Relaxed structures from a DFT study of HF adsorbed on hydroxylated monoclinic HfO2(-111), with 2.3 terminal OH and 2.3 bridging OH per nm²

They can include metastable forms and reference structures, such as a clean host or a free molecule. Learned potentials proposed many of the starting structures, and made any amorphous part.

A slab (FH13Hf36O78), relaxed in r2SCAN+rVV10 with the first 45 atoms held:
128
Lattice="11.8704 0 0 -4.9449 11.0328 0 0 0 28" pbc="T T F"
H 5.751 0.775 5.004
H 0.148 4.439 5
H 6.411 8.122 5.001
O 6.536 0.742 5.556
O 0.933 4.409 5.553
O 7.196 8.091 5.554
H 7.313 2.317 5.789
H 1.708 5.995 5.787
H -3.897 9.674 5.787
O 7.827 3.063 6.194
O 2.221 6.74 6.193
O -3.384 10.418 6.194
O 10.59 0.437 6.717
O 4.985 4.115 6.717
O -0.62 7.793 6.717
O 4.18 0.523 6.891
O -1.425 4.201 6.891
O 4.84 7.878 6.891
O 1.743 1.992 7.309
Hf 9.5 2.307 7.263
O 8.008 5.67 7.308
Hf 3.895 5.984 7.263
O 2.403 9.348 7.307
Hf -1.71 9.662 7.263
Hf 6.26 0.164 7.485
O 8.253 0.694 7.528
Hf 3.756 2.563 7.468
Hf 0.655 3.841 7.484
O 2.648 4.372 7.528
Hf -1.849 6.241 7.467
Hf 6.92 7.519 7.484
O -2.957 8.05 7.527
Hf 4.416 9.918 7.467
Hf 0.508 0.409 7.787
Hf 6.774 4.087 7.787
Hf 1.168 7.764 7.787
O 5.817 2.115 8.188
O 0.213 5.793 8.187
O 6.478 9.47 8.187
O -0.555 2.245 8.378
O 5.71 5.923 8.378
O 0.104 9.6 8.378
O 8.502 3.201 8.729
O 2.897 6.879 8.728
O -2.708 10.556 8.728
O 3.698 2.756 9.429
O -1.918 6.448 9.442
O 4.355 10.107 9.435
O 6.601 0.136 9.782
O 1.003 3.821 9.782
O 7.289 7.503 9.812
O 0.204 0.284 9.944
O 6.488 3.994 9.945
O 0.865 7.658 9.936
Hf 5.49 1.974 10.291
Hf -0.132 5.661 10.307
Hf 6.162 9.324 10.303
Hf -0.269 2.27 10.534
Hf 6.007 5.967 10.548
O -1.379 4.076 10.619
O 4.883 7.773 10.62
Hf 0.382 9.623 10.555
O 4.228 0.414 10.663
O 9.618 1.674 10.653
O 4.023 5.37 10.665
Hf 2.903 7.177 10.746
O -1.594 9.032 10.655
Hf 8.514 3.496 10.755
Hf -2.707 10.834 10.757
Hf 8.358 0.117 10.97
Hf 2.753 3.806 10.957
Hf -2.81 7.464 11.057
O 1.775 1.793 11.341
O 8.056 5.487 11.418
O 2.399 9.154 11.374
O 7.228 1.94 11.482
O 1.636 5.632 11.492
O -3.977 9.291 11.55
O 4.559 3.038 11.822
O 5.196 10.361 11.845
O -1.051 6.643 11.86
O -0.298 2.464 12.569
O 5.991 6.229 12.578
O 0.28 9.791 12.613
O 8.8 3.446 12.889
O 3.2 7.197 12.913
O -2.414 10.874 12.912
O 2.421 3.666 13.045
O 3.064 11.014 13.075
O -3.019 7.414 13.236
Hf 1.471 1.681 13.486
Hf 7.723 5.343 13.542
Hf 2.083 9.017 13.509
O 5.609 1.462 13.69
O 0.006 4.958 13.72
O 6.227 8.755 13.723
Hf 7.594 1.924 13.791
Hf 4.494 3.269 13.777
Hf 2.007 5.588 13.781
Hf 5.111 10.552 13.806
Hf -1.061 6.645 13.939
Hf -3.692 9.335 13.888
O 0.212 0.106 14.019
O 6.518 3.79 13.999
Hf 4.998 7.151 14.035
O 0.897 7.4 13.974
Hf -0.588 10.972 13.992
Hf -1.282 3.354 14.052
O 9.645 1.523 14.446
O 4.052 5.256 14.394
O 3.275 1.743 14.526
O 9.505 5.131 14.567
O 3.891 9.012 14.569
O -1.815 9.625 14.983
O 0.436 2.669 15.092
O 6.666 6.38 15.083
O 1.052 10.108 15.051
H 0.94 3.437 15.48
H 7.159 7.167 15.494
H 1.572 10.823 15.501
H -1.516 8.927 15.603
O 7.265 1.367 15.72
O 1.696 4.969 15.691
F -1.226 7.347 15.799
O 7.765 8.591 15.754
H 8.024 1.341 16.308
H 2.442 4.964 16.295
H -3.427 8.568 16.433

A slab (FH13Hf36O78), relaxed in r2SCAN+rVV10 with the first 45 atoms held:
128
Lattice="11.8704 0 0 -4.9449 11.0328 0 0 0 28" pbc="T T F"
H 5.751 0.775 5.004
H 0.148 4.439 5
H 6.411 8.122 5.001
O 6.536 0.742 5.556
O 0.933 4.409 5.553
O 7.196 8.091 5.554
H 7.313 2.317 5.789
H 1.708 5.995 5.787
H -3.897 9.674 5.787
O 7.827 3.063 6.194
O 2.221 6.74 6.193
O -3.384 10.418 6.194
O 10.59 0.437 6.717
O 4.985 4.115 6.717
O -0.62 7.793 6.717
O 4.18 0.523 6.891
O -1.425 4.201 6.891
O 4.84 7.878 6.891
O 1.743 1.992 7.309
Hf 9.5 2.307 7.263
O 8.008 5.67 7.308
Hf 3.895 5.984 7.263
O 2.403 9.348 7.307
Hf -1.71 9.662 7.263
Hf 6.26 0.164 7.485
O 8.253 0.694 7.528
Hf 3.756 2.563 7.468
Hf 0.655 3.841 7.484
O 2.648 4.372 7.528
Hf -1.849 6.241 7.467
Hf 6.92 7.519 7.484
O -2.957 8.05 7.527
Hf 4.416 9.918 7.467
Hf 0.508 0.409 7.787
Hf 6.774 4.087 7.787
Hf 1.168 7.764 7.787
O 5.817 2.115 8.188
O 0.213 5.793 8.187
O 6.478 9.47 8.187
O -0.555 2.245 8.378
O 5.71 5.923 8.378
O 0.104 9.6 8.378
O 8.502 3.201 8.729
O 2.897 6.879 8.728
O -2.708 10.556 8.728
O 3.703 2.767 9.437
O -1.906 6.442 9.431
O 4.355 10.122 9.433
O 6.617 0.154 9.794
O 1.008 3.824 9.794
O 7.273 7.504 9.782
O 0.202 0.304 9.942
O 6.472 3.974 9.941
O 0.864 7.653 9.936
Hf 5.491 1.98 10.296
Hf -0.111 5.653 10.294
Hf 6.152 9.331 10.29
Hf 5.997 5.954 10.543
Hf 0.392 9.632 10.547
O 4.228 0.413 10.615
Hf -0.272 2.281 10.582
O -1.382 4.091 10.61
O 4.883 7.764 10.609
O 9.62 1.681 10.689
O 4.022 5.35 10.681
O -1.581 9.041 10.676
Hf 8.522 3.502 10.75
Hf 2.907 7.163 10.75
Hf -2.702 10.857 10.75
Hf 8.362 0.111 10.988
Hf 2.752 3.791 10.992
Hf -2.847 7.482 10.973
O 8.037 5.476 11.346
O 1.773 1.797 11.355
O 2.428 9.137 11.35
O 7.242 1.961 11.527
O 1.628 5.625 11.507
O -3.975 9.315 11.491
O -1.052 6.683 11.839
O 5.196 10.343 11.837
O 4.552 2.984 11.857
O -0.278 2.545 12.608
O 5.986 6.219 12.572
O 0.387 9.899 12.583
O 8.828 3.557 12.945
O 3.2 7.19 12.921
O -2.398 10.878 12.915
O 2.432 3.663 13.087
O -3.177 7.361 13.055
O 3.046 10.989 13.086
Hf 1.455 1.685 13.509
Hf 7.74 5.382 13.494
Hf 2.142 9.02 13.498
Hf 7.624 1.943 13.749
O 6.265 8.725 13.737
O 5.631 1.392 13.826
Hf 4.504 3.211 13.816
O -0.025 5.072 13.786
Hf 1.978 5.594 13.818
Hf -1.108 6.914 13.799
Hf -3.62 9.284 13.802
Hf 5.155 10.546 13.797
O 0.247 0.079 13.997
O 6.518 3.783 13.965
Hf 5.007 7.136 14.042
O 0.907 7.449 13.998
Hf -0.605 10.831 14.034
Hf -1.276 3.485 14.149
O 9.67 1.49 14.263
O 4.065 5.238 14.414
O -1.542 8.939 14.416
O 3.272 1.659 14.562
O -2.358 5.436 14.572
O 3.92 9.001 14.576
O 0.463 2.692 15.101
O 6.688 6.383 15.104
O 1.074 10.031 15.121
H 0.965 3.425 15.538
H 7.204 7.142 15.491
H 1.596 10.68 15.614
O 7.971 8.671 15.725
F 7.508 1.721 15.752
O 1.718 5.026 15.752
H 8.92 2.612 16.244
O 9.584 3.337 16.179
H 2.515 4.995 16.287
H -3.107 8.637 16.268
H 9.14 4.165 16.398

A slab (FH13Hf36O78), relaxed in r2SCAN+rVV10 with the first 45 atoms held:
128
Lattice="11.8704 0 0 -4.9449 11.0328 0 0 0 28" pbc="T T F"
H 5.751 0.775 5.004
H 0.148 4.439 5
H 6.411 8.122 5.001
O 6.536 0.742 5.556
O 0.933 4.409 5.553
O 7.196 8.091 5.554
H 7.313 2.317 5.789
H 1.708 5.995 5.787
H -3.897 9.674 5.787
O 7.827 3.063 6.194
O 2.221 6.74 6.193
O -3.384 10.418 6.194
O 10.59 0.437 6.717
O 4.985 4.115 6.717
O -0.62 7.793 6.717
O 4.18 0.523 6.891
O -1.425 4.201 6.891
O 4.84 7.878 6.891
O 1.743 1.992 7.309
Hf 9.5 2.307 7.263
O 8.008 5.67 7.308
Hf 3.895 5.984 7.263
O 2.403 9.348 7.307
Hf -1.71 9.662 7.263
Hf 6.26 0.164 7.485
O 8.253 0.694 7.528
Hf 3.756 2.563 7.468
Hf 0.655 3.841 7.484
O 2.648 4.372 7.528
Hf -1.849 6.241 7.467
Hf 6.92 7.519 7.484
O -2.957 8.05 7.527
Hf 4.416 9.918 7.467
Hf 0.508 0.409 7.787
Hf 6.774 4.087 7.787
Hf 1.168 7.764 7.787
O 5.817 2.115 8.188
O 0.213 5.793 8.187
O 6.478 9.47 8.187
O -0.555 2.245 8.378
O 5.71 5.923 8.378
O 0.104 9.6 8.378
O 8.502 3.201 8.729
O 2.897 6.879 8.728
O -2.708 10.556 8.728
O 3.699 2.764 9.432
O -1.91 6.445 9.433
O 4.363 10.122 9.437
O 6.613 0.146 9.793
O 1.007 3.826 9.782
O 7.277 7.51 9.794
O 0.207 0.296 9.94
O 6.469 3.975 9.937
O 0.863 7.659 9.942
Hf 5.494 1.976 10.295
Hf -0.113 5.653 10.29
Hf 6.151 9.335 10.295
Hf -0.268 2.276 10.543
Hf 5.997 5.954 10.547
O 4.223 0.413 10.611
O -1.382 4.086 10.608
O 4.889 7.769 10.615
Hf 0.389 9.636 10.582
O 9.628 1.672 10.681
O 4.024 5.363 10.676
O -1.591 9.036 10.69
Hf -2.688 10.857 10.749
Hf 8.512 3.485 10.751
Hf 2.904 7.179 10.75
Hf 8.357 0.113 10.992
Hf 2.758 3.804 10.973
Hf -2.848 7.466 10.988
O 1.771 1.798 11.346
O 8.034 5.46 11.35
O 2.434 9.152 11.355
O 7.233 1.947 11.508
O 1.63 5.638 11.491
O -3.969 9.316 11.527
O 4.554 3.006 11.839
O -1.068 6.665 11.837
O 5.212 10.338 11.857
O -0.279 2.542 12.572
O 5.992 6.221 12.583
O 0.383 9.9 12.608
O 8.806 3.513 12.922
O 3.208 7.2 12.915
O -2.382 10.912 12.945
O 2.428 3.683 13.056
O -3.218 7.311 13.086
O 3.093 11.018 13.087
Hf 1.475 1.704 13.494
Hf 7.748 5.342 13.498
Hf 2.116 9.04 13.509
O 0.001 5.047 13.738
Hf -3.586 9.298 13.749
O 5.581 1.395 13.788
Hf 7.584 1.916 13.819
Hf 4.498 3.236 13.8
Hf 1.986 5.607 13.802
Hf -1.109 6.868 13.797
O 6.292 8.747 13.826
Hf 5.165 10.566 13.816
O 0.253 0.106 13.964
Hf -1.258 3.459 14.042
O 6.512 3.771 13.998
Hf 5.001 7.153 14.034
O 0.908 7.434 13.997
Hf -0.615 10.84 14.149
O -1.54 8.845 14.264
O 9.671 1.56 14.414
O 4.064 5.261 14.417
O 3.247 1.758 14.573
O -2.345 5.324 14.577
O 3.932 9.014 14.562
O 0.423 2.705 15.105
O 6.68 6.353 15.121
O 1.125 10.048 15.101
H 0.939 3.463 15.493
H 1.627 10.78 15.539
H 7.201 6.998 15.618
O 1.708 4.994 15.726
O 7.326 1.35 15.753
F -3.704 9.082 15.751
H -2.288 9.97 16.244
O -1.62 10.691 16.182
H 8.124 1.319 16.286
H 2.5 4.961 16.268
H 2.884 0.488 16.402

A slab (FH13Hf36O78), relaxed in r2SCAN+rVV10 with the first 45 atoms held:
128
Lattice="11.8704 0 0 -4.9449 11.0328 0 0 0 28" pbc="T T F"
H 5.751 0.775 5.004
H 0.148 4.439 5
H 6.411 8.122 5.001
O 6.536 0.742 5.556
O 0.933 4.409 5.553
O 7.196 8.091 5.554
H 7.313 2.317 5.789
H 1.708 5.995 5.787
H -3.897 9.674 5.787
O 7.827 3.063 6.194
O 2.221 6.74 6.193
O -3.384 10.418 6.194
O 10.59 0.437 6.717
O 4.985 4.115 6.717
O -0.62 7.793 6.717
O 4.18 0.523 6.891
O -1.425 4.201 6.891
O 4.84 7.878 6.891
O 1.743 1.992 7.309
Hf 9.5 2.307 7.263
O 8.008 5.67 7.308
Hf 3.895 5.984 7.263
O 2.403 9.348 7.307
Hf -1.71 9.662 7.263
Hf 6.26 0.164 7.485
O 8.253 0.694 7.528
Hf 3.756 2.563 7.468
Hf 0.655 3.841 7.484
O 2.648 4.372 7.528
Hf -1.849 6.241 7.467
Hf 6.92 7.519 7.484
O -2.957 8.05 7.527
Hf 4.416 9.918 7.467
Hf 0.508 0.409 7.787
Hf 6.774 4.087 7.787
Hf 1.168 7.764 7.787
O 5.817 2.115 8.188
O 0.213 5.793 8.187
O 6.478 9.47 8.187
O -0.555 2.245 8.378
O 5.71 5.923 8.378
O 0.104 9.6 8.378
O 8.502 3.201 8.729
O 2.897 6.879 8.728
O -2.708 10.556 8.728
O 3.696 2.763 9.434
O -1.907 6.447 9.44
O 4.361 10.119 9.434
O 6.612 0.145 9.784
O 1.004 3.832 9.789
O 7.278 7.503 9.792
O 0.205 0.296 9.94
O 6.469 3.976 9.937
O 0.867 7.655 9.94
Hf 5.491 1.975 10.296
Hf -0.123 5.663 10.313
Hf 6.155 9.33 10.298
Hf -0.268 2.278 10.545
Hf 6 5.955 10.543
Hf 0.392 9.629 10.547
O 4.226 0.412 10.625
O -1.383 4.092 10.624
O 4.886 7.769 10.621
O 9.626 1.68 10.672
O 4.018 5.361 10.673
Hf 2.907 7.173 10.749
O -1.585 9.038 10.676
Hf 8.51 3.492 10.753
Hf -2.7 10.851 10.751
Hf 8.363 0.117 10.981
Hf 2.753 3.796 10.979
Hf -2.836 7.468 11.003
O 1.765 1.798 11.347
O 8.03 5.467 11.359
O 2.437 9.15 11.354
O 7.235 1.945 11.498
O 1.632 5.631 11.511
O -3.969 9.301 11.512
O 4.548 3.01 11.842
O 5.212 10.365 11.848
O -1.048 6.689 11.878
O -0.283 2.531 12.577
O 5.975 6.209 12.573
O 0.387 9.87 12.578
O 8.793 3.51 12.917
O 3.178 7.208 12.925
O -2.419 10.9 12.913
O 2.418 3.65 13.077
O -3.193 7.318 13.104
O 3.083 11.01 13.084
Hf 1.466 1.684 13.509
Hf 7.712 5.343 13.508
Hf 2.142 9.049 13.512
O 5.592 1.385 13.718
O -0.021 5.079 13.75
O 6.249 8.745 13.737
Hf 7.587 1.921 13.803
Hf 4.489 3.203 13.805
Hf 1.989 5.59 13.796
Hf -3.626 9.288 13.799
Hf 5.155 10.569 13.812
Hf -1.179 6.87 13.885
O 0.239 0.094 14.013
Hf -1.263 3.466 14.038
O 6.497 3.761 14.01
Hf 5.003 7.146 14.033
Hf -0.607 10.823 14.023
O 0.941 7.459 14.136
O -1.564 8.947 14.349
O 9.659 1.565 14.406
O 4.057 5.24 14.385
O 3.262 1.663 14.573
O 9.49 5.304 14.572
O 3.924 9.024 14.578
O 0.414 2.714 15.097
O 6.666 6.387 15.096
O 1.065 10.07 15.101
H 0.93 3.46 15.504
H 7.19 7.135 15.494
H 1.575 10.823 15.506
H 0.373 7.33 15.577
O 7.289 1.331 15.726
O 1.728 4.993 15.721
O 7.978 8.664 15.717
F -0.444 7.034 16.058
H 8.064 1.299 16.292
H 2.521 4.938 16.26
H -3.11 8.608 16.273

A slab (FH13Hf36O78), relaxed in r2SCAN+rVV10 with the first 45 atoms held:
128
Lattice="11.8704 0 0 -4.9449 11.0328 0 0 0 28" pbc="T T F"
H 5.751 0.775 5.004
H 0.148 4.439 5
H 6.411 8.122 5.001
O 6.536 0.742 5.556
O 0.933 4.409 5.553
O 7.196 8.091 5.554
H 7.313 2.317 5.789
H 1.708 5.995 5.787
H -3.897 9.674 5.787
O 7.827 3.063 6.194
O 2.221 6.74 6.193
O -3.384 10.418 6.194
O 10.59 0.437 6.717
O 4.985 4.115 6.717
O -0.62 7.793 6.717
O 4.18 0.523 6.891
O -1.425 4.201 6.891
O 4.84 7.878 6.891
O 1.743 1.992 7.309
Hf 9.5 2.307 7.263
O 8.008 5.67 7.308
Hf 3.895 5.984 7.263
O 2.403 9.348 7.307
Hf -1.71 9.662 7.263
Hf 6.26 0.164 7.485
O 8.253 0.694 7.528
Hf 3.756 2.563 7.468
Hf 0.655 3.841 7.484
O 2.648 4.372 7.528
Hf -1.849 6.241 7.467
Hf 6.92 7.519 7.484
O -2.957 8.05 7.527
Hf 4.416 9.918 7.467
Hf 0.508 0.409 7.787
Hf 6.774 4.087 7.787
Hf 1.168 7.764 7.787
O 5.817 2.115 8.188
O 0.213 5.793 8.187
O 6.478 9.47 8.187
O -0.555 2.245 8.378
O 5.71 5.923 8.378
O 0.104 9.6 8.378
O 8.502 3.201 8.729
O 2.897 6.879 8.728
O -2.708 10.556 8.728
O 3.707 2.77 9.434
O -1.903 6.456 9.431
O 4.359 10.135 9.442
O 6.628 0.145 9.807
O 1.01 3.83 9.776
O 7.272 7.518 9.799
O 0.207 0.299 9.947
O 6.472 3.973 9.942
O 0.863 7.658 9.939
Hf 5.507 1.974 10.298
Hf -0.113 5.653 10.292
Hf 6.121 9.351 10.329
Hf -0.266 2.282 10.542
Hf 5.997 5.963 10.537
O 4.228 0.417 10.596
O -1.39 4.094 10.583
O 4.873 7.76 10.594
Hf 0.397 9.639 10.552
O 9.637 1.675 10.712
Hf 8.513 3.487 10.748
O 4.023 5.359 10.681
O -1.589 9.04 10.679
Hf -2.689 10.866 10.739
Hf 2.899 7.17 10.753
Hf 8.393 0.093 11.043
Hf 2.759 3.802 10.977
Hf -2.847 7.47 10.973
O 1.777 1.81 11.34
O 8.037 5.476 11.335
O 2.416 9.143 11.375
O 7.244 1.944 11.529
O 1.621 5.625 11.498
O -3.964 9.314 11.53
O 4.557 3.002 11.849
O -1.067 6.674 11.852
O 5.178 10.272 11.907
O -0.251 2.634 12.552
O 6.011 6.26 12.568
O 0.353 9.895 12.589
O 8.788 3.566 12.908
O 3.194 7.168 12.907
O -2.361 10.904 12.892
O 2.443 3.684 13.079
O -3.2 7.339 13.088
O 3.077 11.006 13.146
Hf 1.469 1.711 13.482
Hf 7.749 5.367 13.476
Hf 2.126 9.031 13.516
O 0.23 0.134 13.748
Hf -3.611 9.338 13.684
O 5.588 1.398 13.768
Hf 7.593 1.938 13.809
Hf 4.49 3.214 13.809
O -0.007 5.096 13.771
Hf 1.981 5.61 13.817
Hf -1.119 6.896 13.813
O 6.333 8.718 13.911
Hf -1.262 3.489 14.026
O 6.51 3.782 14.035
Hf 4.994 7.159 14.032
O 0.889 7.46 14.012
Hf 5.142 10.588 14.009
Hf -0.6 10.837 14.059
O 9.652 1.636 14.359
O 4.073 5.254 14.442
O -1.638 8.911 14.427
O 3.254 1.677 14.569
O -2.35 5.352 14.573
O 3.889 8.935 14.551
O 0.411 2.704 15.082
O 6.632 6.3 15.141
O 1.063 10.063 15.113
H 0.929 3.437 15.504
H 1.588 10.808 15.51
O 7.338 1.323 15.736
O 1.708 5.007 15.741
H 6.372 5.56 15.702
O -3.789 9.819 15.858
F 5.675 10.524 15.968
H 7.136 10.102 16.07
H 8.139 1.231 16.26
H 2.501 4.969 16.282
H -3.46 9.217 16.532
